Relaxed point defects in La3TaO7 (Cmcm)

Each is one defect in a periodic cell, named by the atoms that it adds and removes. Nearby atoms may have rearranged, and its site needn't be the most stable one. Unless it was free, the lattice is the bulk crystal's, which may come from another functional.

Ta in place of one O atom (La18O41Ta7, charge +1), loosely relaxed in r2SCAN:
66
Lattice="5.5993 -3.7894 7.778 -5.5993 -3.7894 7.778 0 -7.5788 -7.778" pbc="T T T"
La 0.031 -8.036 -4.159
O -1.294 -7.521 -2.118
O 1.328 -7.468 -2.128
Ta 0.036 -5.611 -2.094
La -2.544 -9.771 -1.978
La 2.561 -9.765 -1.978
O 0.077 -3.328 -1.901
O -1.373 -5.241 -0.365
O -4.193 -8.965 -0.284
O 4.198 -8.946 -0.265
O 1.32 -5.411 -0.325
La 0.024 -7.714 0.106
Ta 0.013 -3.752 0.074
O -1.381 -9.937 0.221
O 1.398 -9.902 0.23
O -4.113 -11.241 1.802
O 0.025 -11.812 1.938
O 4.109 -11.165 1.898
La -2.534 -5.338 1.933
La 2.555 -5.292 1.915
La -3.044 -9.159 1.951
La 3.064 -9.09 2.033
O -1.481 -7.428 1.953
O 1.492 -7.396 1.98
O -0.049 -4.368 1.972
O -1.397 -9.914 3.631
O 1.334 -9.851 3.634
O -4.184 -6.092 3.631
O 4.226 -5.991 3.619
O -1.408 -2.488 3.612
O 1.433 -2.507 3.589
Ta -5.551 -7.554 3.842
Ta 0.009 -11.336 3.868
La 0 -7.605 3.911
Ta 0.006 -3.93 3.92
O -1.418 -12.662 4.171
O 1.489 -12.596 4.17
O -1.379 -5.277 4.176
O 1.378 -5.287 4.158
O 3.986 -8.603 4.436
La 2.424 -9.865 5.839
La -3.054 -6.089 5.824
La 3.103 -6.122 5.772
O 4.07 -3.922 5.83
O 0.024 -3.276 5.814
O 0.01 -10.862 5.859
La -2.381 -9.886 5.891
O -1.444 -7.774 5.878
O 1.43 -7.754 5.896
O -4.099 -3.932 5.852
O -1.345 -5.182 7.514
O 1.409 -5.167 7.51
La -0.034 -14.886 7.677
Ta 0.031 -3.779 7.747
Ta 0.018 -11.329 7.821
La 0.011 -7.485 7.774
O 1.419 -9.995 8.093
O -1.354 -9.948 8.106
O -4.001 -6.491 8.118
O 4.232 -6.201 8.07
O 0.002 -11.933 9.734
O -1.417 -7.373 9.73
O 1.483 -7.391 9.722
La -2.462 -5.335 9.694
La 2.53 -5.331 9.691
La 0 -7.762 11.625

Ta in place of one O atom (La18O41Ta7, charge +3, atomic moments summing to 1.3 μB), loosely relaxed in r2SCAN:
66
Lattice="5.5993 -3.7894 7.778 -5.5993 -3.7894 7.778 0 -7.5788 -7.778" pbc="T T T"
La -0.001 -8.01 -4.156
O 1.316 -7.437 -2.076
Ta 0.029 -5.7 -2.052
La -2.551 -9.767 -1.956
La 2.551 -9.743 -1.957
O -1.293 -7.52 -2.04
O 0.073 -3.362 -1.935
O 1.321 -5.255 -0.385
O -1.339 -5.136 -0.445
O -4.207 -8.992 -0.258
O 4.187 -8.945 -0.258
Ta 0.014 -3.634 0.095
O -1.388 -9.958 0.25
O 1.393 -9.943 0.242
La 0.033 -7.848 0.16
O 0.011 -11.838 1.938
O -4.129 -11.171 1.862
O 4.108 -11.215 1.876
O -1.421 -7.424 1.939
La -2.5 -5.341 1.895
La 2.555 -5.301 1.912
O 0.001 -4.309 1.932
La -3.053 -9.094 1.97
La 3.065 -9.144 2.015
O 1.526 -7.397 1.982
O -3.936 -6.556 3.544
O -1.462 -10 3.642
O 1.333 -9.911 3.633
O -1.407 -2.474 3.615
O 1.413 -2.457 3.595
O 4.293 -6.026 3.668
Ta -0.008 -11.327 3.86
La 0.021 -7.513 3.928
Ta 0.014 -3.879 3.922
O -1.377 -12.776 4.15
O -1.359 -5.26 4.131
O 1.39 -5.264 4.132
O 1.406 -12.708 4.163
O 4.103 -8.813 4.336
La 2.404 -9.853 5.838
La 3.063 -6.061 5.825
La -3.015 -6.039 5.822
O -4.105 -3.927 5.782
O 4.052 -3.895 5.844
O 0.025 -3.285 5.819
O 0.002 -10.894 5.859
La -2.357 -9.867 5.919
O -1.452 -7.765 5.864
O 1.449 -7.75 5.881
O -1.368 -5.187 7.499
O 1.39 -5.209 7.525
La -0.011 -14.952 7.706
Ta 0.018 -3.819 7.749
Ta 0.012 -11.364 7.809
La 0.008 -7.546 7.814
O 1.431 -10.029 8.094
O -1.334 -9.946 8.115
O -4.121 -6.224 8.055
O 4.207 -6.154 8.055
O -1.47 -7.352 9.717
La -2.492 -5.273 9.689
La 2.502 -5.344 9.712
O -0.023 -11.977 9.757
O 1.464 -7.438 9.777
Ta 0.008 -11.235 11.562
La -0.06 -7.375 11.685

Ta in place of one O atom (La18O41Ta7, charge +5), loosely relaxed in r2SCAN:
66
Lattice="5.5993 -3.7894 7.778 -5.5993 -3.7894 7.778 0 -7.5788 -7.778" pbc="T T T"
La -0.064 -8.03 -4.173
O 1.261 -7.202 -2.16
La -2.571 -9.792 -1.952
La 2.602 -9.77 -1.957
O -0.084 -3.349 -1.951
O -1.251 -7.482 -1.928
Ta 0.034 -5.687 -1.941
O -1.278 -5.123 -0.476
O 1.38 -5.062 -0.547
O -4.181 -8.999 -0.246
O 4.207 -8.954 -0.233
Ta -0.016 -3.519 0.114
O 1.398 -9.994 0.245
La -0.021 -8.02 0.246
O -1.405 -10.003 0.279
O -0.003 -11.855 1.938
O -4.149 -11.196 1.93
O 4.116 -11.203 1.883
O -1.459 -7.443 1.943
O 1.495 -7.415 1.917
La -2.506 -5.331 1.898
La 2.537 -5.318 1.896
O 0.013 -4.278 1.893
La -3.044 -9.159 1.97
La 3.093 -9.128 2.009
O 1.388 -9.949 3.627
O -4.092 -6.286 3.597
O 4.102 -6.257 3.606
O -1.412 -2.466 3.595
O 1.393 -2.434 3.623
O -1.404 -9.956 3.664
Ta 0.002 -11.333 3.848
La 0.028 -7.509 3.927
Ta 0.004 -3.874 3.928
O -1.361 -5.265 4.109
O 1.376 -5.253 4.107
O -1.39 -12.743 4.164
O 1.398 -12.734 4.167
O 4.4 -9.105 4.296
La 2.37 -9.896 5.845
O 1.5 -7.785 5.846
La -3.004 -6.04 5.832
La 3.012 -6.019 5.829
O -4.089 -3.926 5.792
O 4.067 -3.887 5.806
O -0.01 -3.289 5.821
O 0.031 -10.914 5.87
La -2.263 -9.847 5.917
O -1.418 -7.761 5.857
O -1.383 -5.226 7.512
O 1.362 -5.25 7.516
La 0.011 -14.981 7.711
Ta 0 -3.879 7.738
Ta 0.041 -11.382 7.824
La 0.029 -7.572 7.829
O -4.2 -6.074 8.02
O -1.337 -9.99 8.124
O 1.427 -9.999 8.079
O 4.18 -6.078 8.054
O -1.467 -7.393 9.741
La -2.501 -5.308 9.716
La 2.474 -5.306 9.712
O 0.09 -11.977 9.794
O 1.486 -7.414 9.755
Ta 0.006 -11.175 11.565
La 0.003 -7.365 11.68

Ta in place of one O atom (La18O41Ta7, charge +7), relaxed in r2SCAN:
66
Lattice="5.5993 -3.7894 7.778 -5.5993 -3.7894 7.778 0 -7.5788 -7.778" pbc="T T T"
O -0.919 -7.806 -5.813
La 0.037 -7.103 -3.48
La -2.565 -9.816 -2.013
La 2.493 -9.763 -2.009
O -1.47 -7.774 -1.967
O -0.089 -3.232 -1.902
O 1.449 -7.658 -1.754
O -4.187 -8.991 -0.253
O 4.211 -8.912 -0.281
O -1.101 -5.491 -0.271
O 1.774 -4.616 -0.336
Ta 0.005 -4.026 -0.168
La -0.049 -7.889 0.103
O 1.393 -10.041 0.242
O -1.436 -9.997 0.269
O -1.447 -2.712 0.527
O 1.104 -1.884 0.538
O -0.064 -11.85 1.927
La 3.024 -9.135 1.922
O 1.526 -7.448 1.921
La -2.566 -5.266 1.931
La 2.632 -5.35 1.929
La -2.985 -9.025 1.981
O -1.542 -7.417 1.971
O 0.235 -4.137 1.959
Ta -0.179 -1.982 1.97
O -1.476 -2.724 3.351
O 1.108 -1.893 3.401
O 1.465 -10.077 3.576
O -1.344 -9.898 3.608
O -4.192 -6.125 3.645
O 4.249 -6.101 3.633
Ta -0.018 -11.374 3.939
La 0.009 -7.797 3.888
Ta -0.041 -4.091 4.046
O 1.278 -12.854 4.126
O -1.547 -12.592 4.171
O -4.191 -8.906 4.214
O 4.217 -8.923 4.154
O -1.243 -5.465 4.159
O 1.621 -4.92 4.202
O 0.068 -10.845 5.845
La 2.508 -9.832 5.828
O -1.401 -7.772 5.795
O 1.522 -7.738 5.802
O -4.078 -3.997 5.763
O 4.122 -3.879 5.813
O -0.083 -3.247 5.772
La -2.427 -9.833 5.871
La -3.076 -6.147 5.903
La 3.065 -6.002 5.865
La 0.018 -14.718 7.402
O -1.422 -5.214 7.487
O 1.344 -5.211 7.502
La -0.001 -7.548 7.701
Ta 0.041 -11.282 7.812
Ta -0.042 -3.822 7.755
O 1.479 -9.971 8.063
O -1.3 -9.9 8.065
O 0.034 -11.883 9.735
O 1.431 -7.363 9.682
O -1.506 -7.293 9.732
La -2.357 -5.298 9.714
La 2.234 -5.284 9.726
Ta 0 -11.279 11.602
La 0.028 -7.71 11.606

Ta in place of one O atom (La18O41Ta7, charge -1), loosely relaxed in r2SCAN:
66
Lattice="5.5993 -3.7894 7.778 -5.5993 -3.7894 7.778 0 -7.5788 -7.778" pbc="T T T"
La -0.041 -7.901 -4.085
O -1.369 -7.615 -1.989
O 1.355 -7.593 -1.997
Ta 0.099 -5.686 -1.99
La -2.575 -9.733 -1.94
La 2.563 -9.695 -1.943
O 1.463 -5.316 -0.377
O -4.131 -8.831 -0.234
Ta -0.055 -3.755 -0.243
O -1.119 -5.584 -0.108
La 0.056 -0.289 -0.069
La -0.01 -7.821 0.18
O 1.429 -9.983 0.26
O -1.391 -9.95 0.261
O 4.122 -11.249 1.74
La 2.508 -5.279 1.848
O -4.108 -11.21 1.885
La 3.184 -9.13 1.941
La -2.481 -5.336 1.923
O 0.043 -4.166 1.893
O 0.003 -11.792 1.961
La -3.122 -9.107 2.03
O -1.507 -7.463 2.036
O 1.547 -7.421 1.974
O 1.484 -9.894 3.629
O -4.198 -6.133 3.631
O -1.411 -2.386 3.631
O 1.422 -2.382 3.644
O -1.303 -9.826 3.653
O 4.182 -6.033 3.679
Ta 0.011 -3.832 3.796
Ta 0.061 -11.292 3.901
O 4.669 -9.389 3.902
La 0.01 -7.612 3.923
Ta 5.52 -7.476 4.077
O -1.353 -5.217 4.097
O 1.376 -5.202 4.061
O 1.409 -12.708 4.151
O -1.478 -12.493 4.218
O 0.136 -10.789 5.845
O 4.297 -7.851 5.778
O 1.393 -7.687 5.843
La -3.029 -6.103 5.789
La 2.945 -5.906 5.811
O -4.045 -3.936 5.822
O 0.023 -3.306 5.821
La -2.307 -9.952 5.923
La 2.557 -9.698 5.855
O -1.422 -7.793 5.858
O 4.139 -3.813 5.852
O -1.5 -12.369 7.49
O -1.368 -5.201 7.553
O 1.35 -5.215 7.565
Ta -0.008 -3.799 7.732
La 0.001 -7.569 7.798
Ta 0.098 -11.257 7.881
O 1.465 -9.804 8.009
O -4.181 -6.212 7.974
O 4.162 -6.164 7.984
O -1.234 -9.735 8.098
La -2.473 -5.308 9.733
La 2.493 -5.333 9.7
O 0.123 -11.719 9.765
O -1.462 -7.357 9.793
O 1.493 -7.408 9.752
La 0.043 -7.78 11.664

Ta in place of one O atom (La18O41Ta7, charge -3), loosely relaxed in r2SCAN:
66
Lattice="5.5993 -3.7894 7.778 -5.5993 -3.7894 7.778 0 -7.5788 -7.778" pbc="T T T"
La -0.06 -7.83 -4.123
Ta 0.017 -3.725 -3.636
La 2.559 -9.688 -1.956
O -1.323 -7.692 -1.965
O 1.387 -7.602 -2.04
Ta 0.134 -5.721 -2.026
La -2.545 -9.73 -1.939
O -4.078 -8.73 -0.267
O 1.406 -5.456 -0.265
Ta -0.015 -3.803 -0.284
O -1.21 -5.596 -0.112
La 0.034 -0.398 -0.108
O 1.424 -9.961 0.245
La 0.006 -7.767 0.178
O -1.391 -9.966 0.28
O 4.104 -11.231 1.694
O -4.104 -11.214 1.827
La -2.453 -5.319 1.907
La 2.519 -5.286 1.877
O 0.032 -4.187 1.9
O 0.025 -11.784 1.97
La -3.145 -9.088 2.022
La 3.202 -9.067 1.989
O -1.505 -7.457 2.035
O 1.511 -7.413 2.005
O 4.077 -6.191 3.537
O 1.396 -9.792 3.617
O -4.11 -6.222 3.607
O -1.405 -2.362 3.619
O 1.416 -2.355 3.63
O -1.344 -9.797 3.658
Ta 0.013 -3.813 3.787
Ta 0.057 -11.249 3.914
La 0.01 -7.645 3.925
O 4.389 -9.433 3.954
O -1.356 -5.179 4.107
O 1.387 -5.153 4.101
O -1.476 -12.456 4.222
O 1.505 -12.541 4.181
O 0.109 -10.736 5.845
La 2.623 -9.728 5.826
O 4.336 -7.87 5.793
La -3.019 -6.081 5.801
La 3 -5.949 5.776
O -4.052 -3.898 5.806
O 4.124 -3.808 5.825
O 0.004 -3.297 5.826
La -2.345 -9.921 5.94
O -1.413 -7.77 5.878
O 1.416 -7.699 5.852
O -1.508 -12.325 7.466
O -1.352 -5.198 7.566
O 1.371 -5.197 7.556
Ta 0.01 -3.778 7.737
La 0.025 -7.573 7.802
Ta 0.093 -11.231 7.887
O 1.435 -9.762 8.034
O -4.12 -6.292 7.998
O 4.154 -6.225 8.01
O -1.237 -9.696 8.101
La -2.458 -5.308 9.734
La 2.495 -5.328 9.7
O 0.094 -11.759 9.753
O 1.495 -7.404 9.79
O -1.44 -7.348 9.824
La 0.021 -7.972 11.667

Ta in place of one O atom (La18O41Ta7, charge +2, atomic moments summing to 0.7 μB), loosely relaxed in r2SCAN:
66
Lattice="5.5993 -3.7894 7.778 -5.5993 -3.7894 7.778 0 -7.5788 -7.778" pbc="T T T"
La 0.021 -8.068 -4.175
O -1.295 -7.515 -2.106
O 1.32 -7.448 -2.148
Ta 0.024 -5.66 -2.121
La -2.549 -9.772 -1.968
La 2.566 -9.763 -1.978
O 0.088 -3.377 -1.891
O 1.281 -5.367 -0.371
O -1.341 -5.178 -0.423
O -4.193 -8.968 -0.272
O 4.209 -8.955 -0.25
La 0.022 -7.727 0.109
Ta 0.012 -3.69 0.116
O -1.378 -9.941 0.224
O 1.395 -9.906 0.224
O -4.116 -11.246 1.817
O 0.025 -11.816 1.942
O 4.108 -11.173 1.903
O -1.481 -7.423 1.939
La -2.544 -5.341 1.929
La 2.546 -5.291 1.913
La -3.024 -9.172 1.951
La 3.052 -9.101 2.025
O 1.494 -7.388 1.97
O -0.048 -4.366 1.954
O -1.402 -9.92 3.645
O 1.323 -9.855 3.632
O -4.212 -6.055 3.641
O -1.411 -2.502 3.602
O 1.428 -2.518 3.584
O 4.238 -6.021 3.657
Ta 0.005 -11.339 3.868
La -0.002 -7.6 3.908
Ta 0.002 -3.933 3.935
O 1.378 -5.291 4.145
O -1.413 -12.673 4.173
O 1.48 -12.604 4.178
O -1.377 -5.29 4.162
O 4.021 -8.694 4.38
La 2.406 -9.864 5.825
La -3.045 -6.079 5.826
La 3.082 -6.101 5.797
O 4.064 -3.916 5.824
O 0.021 -3.287 5.812
O 0.009 -10.872 5.87
La -2.366 -9.886 5.898
O -1.446 -7.778 5.885
O 1.439 -7.753 5.886
O -4.096 -3.928 5.856
O -1.343 -5.184 7.515
O 1.413 -5.171 7.515
La -0.037 -14.888 7.685
Ta 0.025 -11.336 7.819
La 0.014 -7.482 7.778
Ta 0.03 -3.783 7.751
O -1.364 -9.981 8.13
O 1.418 -9.991 8.088
O -4.001 -6.458 8.124
O 4.271 -6.137 8.066
O -1.42 -7.386 9.737
O 1.488 -7.385 9.717
La -2.455 -5.332 9.7
La 2.515 -5.32 9.709
O 0.05 -11.956 9.767
Ta 0.031 -11.294 11.6
La 0.004 -7.714 11.638

Ta in place of one O atom (La18O41Ta7, charge +4, atomic moments summing to 0.7 μB), loosely relaxed in r2SCAN:
66
Lattice="5.5993 -3.7894 7.778 -5.5993 -3.7894 7.778 0 -7.5788 -7.778" pbc="T T T"
La -0.023 -7.972 -4.118
La -2.585 -9.787 -1.951
O -1.288 -7.465 -1.956
O 1.285 -7.308 -2.006
Ta 0.02 -5.701 -1.964
O 0.04 -3.321 -1.964
La 2.578 -9.767 -1.95
O -1.362 -5.051 -0.487
O 1.377 -5.11 -0.503
O 4.163 -8.938 -0.259
O -4.22 -9.03 -0.24
Ta 0.004 -3.559 0.085
La 0.017 -8.02 0.218
O -1.4 -10.019 0.268
O 1.401 -10.009 0.26
O 0.008 -11.872 1.934
O -4.145 -11.155 1.921
O 4.11 -11.222 1.903
O -1.405 -7.443 1.914
O 1.526 -7.407 1.939
La -2.5 -5.36 1.885
La 2.566 -5.31 1.896
O 0.015 -4.273 1.896
La 3.078 -9.159 2.014
La -3.08 -9.082 1.989
O -3.875 -6.694 3.525
O -1.456 -10.002 3.639
O 1.342 -9.92 3.628
O 4.31 -6.02 3.629
O -1.404 -2.453 3.626
O 1.4 -2.42 3.614
Ta -0.004 -11.326 3.843
La 0.026 -7.474 3.924
Ta 0.016 -3.853 3.912
O 1.392 -5.25 4.103
O -1.354 -5.249 4.104
O -1.388 -12.766 4.159
O 1.402 -12.718 4.163
O 4.17 -8.828 4.382
La 2.371 -9.854 5.846
O -1.44 -7.766 5.846
La 3.06 -6.064 5.808
La -3.008 -6.045 5.81
O -4.101 -3.939 5.758
O 4.051 -3.897 5.839
O 0.023 -3.297 5.821
O 0.013 -10.915 5.859
La -2.289 -9.864 5.919
O 1.448 -7.75 5.865
O 1.382 -5.261 7.521
O -1.367 -5.242 7.497
La 0 -15.035 7.729
Ta 0.013 -3.886 7.735
Ta 0.014 -11.4 7.811
La 0.008 -7.543 7.824
O -4.186 -6.083 8.018
O 4.213 -6.07 8.03
O 1.447 -10.074 8.103
O -1.314 -9.948 8.105
O -1.494 -7.344 9.712
La -2.511 -5.258 9.7
La 2.503 -5.35 9.717
O -0.048 -12.001 9.769
O 1.472 -7.459 9.785
Ta 0.003 -11.219 11.557
La -0.067 -7.336 11.684

Ta in place of one O atom (La18O41Ta7, charge +6, atomic moments summing to 0.5 μB), loosely relaxed in r2SCAN:
66
Lattice="5.5993 -3.7894 7.778 -5.5993 -3.7894 7.778 0 -7.5788 -7.778" pbc="T T T"
La 0.054 -7.098 -3.539
La -2.545 -9.813 -2.032
La 2.503 -9.772 -2.003
O -1.46 -7.768 -1.989
O -0.093 -3.248 -1.913
O 1.453 -7.669 -1.797
O -4.177 -8.966 -0.271
O 4.22 -8.909 -0.272
O -1.144 -5.458 -0.261
O 1.743 -4.704 -0.349
Ta 0.011 -4.009 -0.152
La -0.049 -7.858 0.081
O 1.392 -10.029 0.238
O -1.426 -9.978 0.257
O -1.435 -2.675 0.527
O 1.108 -2.057 0.467
O -0.062 -11.835 1.934
La 3.021 -9.146 1.921
O 1.53 -7.448 1.91
La -2.539 -5.255 1.938
La 2.623 -5.339 1.928
O 0.205 -4.173 1.948
O 4.516 -11.62 1.955
La -2.987 -9.021 1.972
O -1.51 -7.404 1.966
Ta -0.122 -1.928 1.965
O -1.462 -2.688 3.346
O 1.112 -2.126 3.468
O 1.465 -10.061 3.585
O -1.331 -9.876 3.614
O 4.246 -6.1 3.635
O -4.199 -6.114 3.654
Ta -0.012 -11.36 3.934
La 0.009 -7.751 3.888
Ta -0.015 -4.057 4.029
O 1.278 -12.844 4.134
O 4.224 -8.93 4.138
O -1.549 -12.576 4.177
O -4.183 -8.893 4.211
O -1.268 -5.416 4.153
O 1.595 -4.994 4.204
O 0.068 -10.835 5.846
La 2.524 -9.824 5.833
O -1.405 -7.762 5.802
O 1.524 -7.737 5.817
O -4.078 -3.986 5.786
O 4.133 -3.883 5.834
O -0.078 -3.265 5.787
La -2.427 -9.837 5.862
La -3.079 -6.139 5.904
La 3.071 -6.002 5.882
La 0.041 -14.703 7.446
O -1.427 -5.207 7.503
O 1.342 -5.207 7.506
La -0.005 -7.539 7.719
Ta 0.049 -11.269 7.811
Ta -0.041 -3.815 7.76
O 1.479 -9.96 8.065
O -1.3 -9.892 8.062
O 0.042 -11.88 9.732
O 1.422 -7.38 9.693
O -1.516 -7.295 9.744
La -2.388 -5.264 9.722
La 2.266 -5.297 9.729
Ta 0.002 -11.272 11.607
La 0.02 -7.696 11.617

Ta in place of one O atom (La18O41Ta7, charge -2, atomic moments summing to 0.6 μB), loosely relaxed in r2SCAN:
66
Lattice="5.5993 -3.7894 7.778 -5.5993 -3.7894 7.778 0 -7.5788 -7.778" pbc="T T T"
La -0.053 -7.856 -4.108
Ta -0.02 -3.721 -3.671
La 2.563 -9.693 -1.951
O -1.341 -7.662 -1.969
O 1.373 -7.601 -2.022
Ta 0.122 -5.707 -2.009
La -2.552 -9.733 -1.939
O -4.085 -8.753 -0.262
O 1.424 -5.407 -0.307
Ta -0.034 -3.79 -0.254
O -1.175 -5.588 -0.108
La 0.04 -0.353 -0.09
O 1.428 -9.97 0.249
La 0 -7.79 0.179
O -1.387 -9.961 0.277
O 4.111 -11.238 1.71
O -4.108 -11.213 1.841
La -2.464 -5.329 1.915
La 2.516 -5.285 1.868
O 0.032 -4.181 1.899
O 0.022 -11.79 1.968
La -3.134 -9.097 2.018
La 3.197 -9.092 1.968
O -1.505 -7.458 2.038
O 1.528 -7.416 1.992
O 1.424 -9.82 3.624
O -4.158 -6.188 3.624
O 4.12 -6.122 3.592
O -1.402 -2.363 3.622
O 1.419 -2.362 3.636
O -1.33 -9.812 3.653
Ta 0.011 -3.818 3.794
Ta 0.061 -11.267 3.907
O 4.486 -9.412 3.939
La 0.013 -7.646 3.922
O -1.365 -5.181 4.106
O 1.378 -5.173 4.088
O 1.483 -12.589 4.174
O -1.469 -12.478 4.22
O 0.115 -10.752 5.844
La 2.595 -9.722 5.837
O 4.331 -7.857 5.791
O 1.408 -7.699 5.849
La -3.015 -6.084 5.799
La 2.971 -5.935 5.789
O -4.052 -3.914 5.812
O 4.127 -3.818 5.832
O 0.009 -3.299 5.825
La -2.327 -9.938 5.929
O -1.42 -7.78 5.868
O -1.498 -12.349 7.471
O -1.358 -5.199 7.562
O 1.364 -5.207 7.559
Ta 0.006 -3.787 7.735
La 0.016 -7.577 7.8
Ta 0.096 -11.241 7.881
O 1.443 -9.771 8.024
O -4.148 -6.261 7.987
O 4.166 -6.196 7.995
O -1.24 -9.714 8.097
La -2.462 -5.305 9.734
La 2.495 -5.331 9.703
O 0.098 -11.749 9.754
O -1.45 -7.351 9.81
O 1.494 -7.406 9.782
La 0.021 -7.896 11.662

Ta in place of one La atom (La17O42Ta7, charge +2), loosely relaxed in r2SCAN:
66
Lattice="5.5993 -3.7894 7.778 -5.5993 -3.7894 7.778 0 -7.5788 -7.778" pbc="T T T"
La -0.006 -7.7 -3.913
O 1.471 -7.69 -1.998
O 0.186 -3.472 -1.976
La -2.516 -9.786 -1.868
La 2.583 -9.809 -1.947
O -1.451 -7.752 -1.903
O 4.303 -9.044 -0.268
O 1.4 -5.283 -0.227
O -1.369 -5.214 -0.21
La 0.07 -7.424 -0.061
La 5.592 -11.344 0.024
Ta 0.055 -3.792 0.002
O 1.231 -9.837 0.198
O -4.063 -8.862 0.363
O -1.661 -10.274 0.54
Ta -2.854 -9.397 1.927
O -1.773 -7.765 1.891
La -2.658 -5.483 1.921
O 0.149 -11.897 1.955
O 4.142 -11.196 1.963
O -4.01 -11.072 1.975
La 2.98 -9.157 1.953
O 1.413 -7.36 1.967
La 2.589 -5.328 1.956
O 0.061 -4.241 1.955
O -1.615 -10.191 3.369
O -4.028 -8.81 3.48
O 1.262 -9.868 3.678
O -4.257 -6.045 3.674
O -1.395 -2.351 3.69
O 1.352 -2.336 3.679
O 4.25 -6.063 3.763
Ta 0.043 -11.432 3.894
La 0.022 -7.476 3.917
Ta -0.013 -3.793 3.884
O -1.377 -5.249 4.048
O -1.322 -12.859 4.129
O 1.47 -12.702 4.189
O 4.293 -8.979 4.174
O 1.393 -5.15 4.193
La -2.552 -9.776 5.738
O -1.492 -7.753 5.739
O -0.075 -10.954 5.822
La 2.568 -9.777 5.809
O 1.441 -7.718 5.805
La -3.026 -5.974 5.839
La 3.077 -6.018 5.858
O -4.116 -3.879 5.916
O 4.158 -3.95 5.883
O -0.173 -3.333 5.876
O 1.497 -5.068 7.507
O -1.27 -5.332 7.55
Ta -0.059 -11.3 7.833
La -0.034 -7.62 7.765
Ta 0.046 -3.842 7.788
O -1.403 -9.858 7.887
O 1.333 -9.899 7.948
O -4.143 -6.203 8.044
O 4.296 -6.158 7.984
O -0.497 -11.559 9.708
O -1.437 -7.414 9.744
O 1.499 -7.446 9.689
La 2.599 -5.42 9.731
La -2.46 -5.305 9.712
Ta -0.004 -11.303 11.596
La -0.003 -7.611 11.689
